Relaxed structures from a DFT study of these cases:
- solid Si12H12O18 (SMILES O1[SiH]2O[SiH]3O[SiH]4O[SiH]1O[SiH]1O[SiH](O2)O[SiH]2O[SiH]5O[SiH](O[SiH](O2)O3)O[SiH](O[SiH](O5)O1)O4); molecular crystal, 8 formula units per primitive cell
- gaseous Si12H12O18 (SMILES O1[SiH]2O[SiH]3O[SiH]4O[SiH]1O[SiH]1O[SiH](O2)O[SiH]2O[SiH]5O[SiH](O[SiH](O2)O3)O[SiH](O[SiH](O5)O1)O4); 8 formula units per primitive cell

They can include metastable forms, forms that only their symmetry keeps from distorting, and reference structures, such as a clean host or a free molecule. Many lattices were held, and may come from another functional.

The crystal (Si12H12O18), relaxed in rev-vdW-DF2 with the lattice free:
{"group": "Pbca", "cell": {"a": 14.346, "b": 20.939, "c": 15.103}, "sites": [["H", "8c", 0.003, 0.7312, 0.0282], ["H", "8c", 0.0263, 0.0308, 0.787], ["H", "8c", 0.0324, 0.5284, 0.0909], ["H", "8c", 0.0495, 0.0951, 0.9583], ["H", "8c", 0.0551, 0.1291, 0.6747], ["H", "8c", 0.0665, 0.1315, 0.1739], ["H", "8c", 0.0719, 0.6854, 0.7217], ["H", "8c", 0.1105, 0.1584, 0.8284], ["H", "8c", 0.1676, 0.6241, 0.1203], ["H", "8c", 0.1742, 0.189, 0.0701], ["H", "8c", 0.1762, 0.0046, 0.1863], ["H", "8c", 0.1995, 0.6039, 0.9232], ["O", "8c", 0.0426, 0.5423, 0.4191], ["O", "8c", 0.0623, 0.0955, 0.5143], ["O", "8c", 0.0645, 0.1163, 0.341], ["O", "8c", 0.0653, 0.6652, 0.4585], ["O", "8c", 0.0879, 0.7227, 0.8812], ["O", "8c", 0.1039, 0.229, 0.267], ["O", "8c", 0.1157, 0.5713, 0.2615], ["O", "8c", 0.1173, 0.6977, 0.2457], ["O", "8c", 0.1236, 0.5773, 0.5719], ["O", "8c", 0.1431, 0.0107, 0.4057], ["O", "8c", 0.1673, 0.1904, 0.5762], ["O", "8c", 0.1762, 0.7482, 0.0349], ["O", "8c", 0.1809, 0.2484, 0.9227], ["O", "8c", 0.1876, 0.0245, 0.8561], ["O", "8c", 0.2008, 0.071, 0.6286], ["O", "8c", 0.2234, 0.132, 0.2548], ["O", "8c", 0.2303, 0.0229, 0.0284], ["O", "8c", 0.2358, 0.7054, 0.7763], ["Si", "8c", 0.043, 0.5946, 0.4993], ["Si", "8c", 0.0577, 0.0616, 0.4172], ["Si", "8c", 0.0809, 0.7414, 0.4771], ["Si", "8c", 0.0922, 0.5136, 0.3297], ["Si", "8c", 0.113, 0.1512, 0.2562], ["Si", "8c", 0.1199, 0.1219, 0.6], ["Si", "8c", 0.1263, 0.7283, 0.7792], ["Si", "8c", 0.1636, 0.2185, 0.824], ["Si", "8c", 0.1698, 0.6316, 0.2173], ["Si", "8c", 0.2062, 0.5294, 0.6057], ["Si", "8c", 0.2101, 0.2474, 0.027], ["Si", "8c", 0.2299, 0.5366, 0.9286]]}

A free molecule (12 H, 18 O and 12 Si atoms), relaxed in rev-vdW-DF2:
42
pbc="F F F"
H -2.059 2.783 3.947
H 4.39 -1.397 -2.073
H 0.94 0.147 -4.961
H -3.532 -1.679 3.322
H 2.358 0.998 3.824
H -3.021 3.405 -0.679
H 4.26 2.354 0.116
H 0.784 3.909 -2.793
H 1.187 -4.589 -0.682
H -1.621 -3.333 -3.033
H 0.981 -2.579 3.759
H -4.576 -0.092 -0.893
O 2.13 -0.561 -2.845
O -2.247 0.469 2.935
O 0.082 1.778 3.06
O -1.862 2.648 1.432
O 3.149 0.141 -0.472
O 0.318 1.408 -2.842
O 2.391 -2.375 -0.888
O -0.46 -1.1 -3.275
O -1.146 -1.939 2.534
O -3.085 -1.072 0.911
O 2.087 2.503 -1.155
O -0.274 -2.507 -1.012
O 1.104 -0.541 2.207
O -2.256 0.962 -0.606
O 2.16 1.749 1.403
O -0.525 2.95 -0.845
O 0.952 -3.018 1.278
O -2.596 -1.431 -1.692
Si -1.532 1.937 2.865
Si 3.046 -1.051 -1.582
Si 0.74 -0.02 -3.512
Si -2.523 -1.066 2.444
Si 1.454 0.99 2.659
Si -1.952 2.513 -0.192
Si 2.948 1.699 -0.024
Si 0.668 2.72 -1.933
Si 1.067 -3.16 -0.343
Si -1.241 -2.128 -2.275
Si 0.483 -2.028 2.486
Si -3.169 -0.394 -0.572

A free molecule (12 H, 18 O and 12 Si atoms), relaxed in rev-vdW-DF2:
42
pbc="F F F"
H -3.877 3.502 -0.395
H 4.558 -1.122 -1.812
H 1.41 -4.661 -1.435
H -2.209 2.447 3.924
H 0.697 4.225 -1.75
H -4.344 -1.094 -0.902
H 1.695 1.132 -4.352
H -1.34 -2.564 -3.975
H 3.834 -0.563 2.786
H 1.215 -3.418 3.154
H 1.839 3.811 2.137
H -3.362 -1.792 2.584
O 2.417 -2.348 -1.252
O -2.552 2.329 1.417
O -1.414 3.182 -0.85
O -3.141 1.133 -0.902
O 2.404 0.189 -2.104
O -0.198 -2.705 -1.701
O 3.39 -0.39 0.3
O 0.839 -3.372 0.656
O -0.114 2.251 2.529
O -1.799 0.198 2.843
O 0.21 -0.665 -3.384
O 1.468 -1.145 1.991
O 0.992 2.5 0.108
O -2.183 -0.95 0.467
O 0.28 1.778 -2.338
O -2.162 -0.979 -2.184
O 2.359 1.347 2.06
O -0.896 -2.27 2.375
Si -2.771 2.556 -0.187
Si 3.22 -0.924 -1.232
Si 1.124 -3.301 -0.95
Si -1.678 1.822 2.703
Si 0.16 2.959 -1.22
Si -2.997 -0.493 -0.875
Si 1.165 0.622 -3.076
Si -0.882 -1.75 -2.837
Si 2.792 -0.205 1.808
Si 0.679 -2.574 2.072
Si 1.275 2.516 1.717
Si -2.102 -1.214 2.079
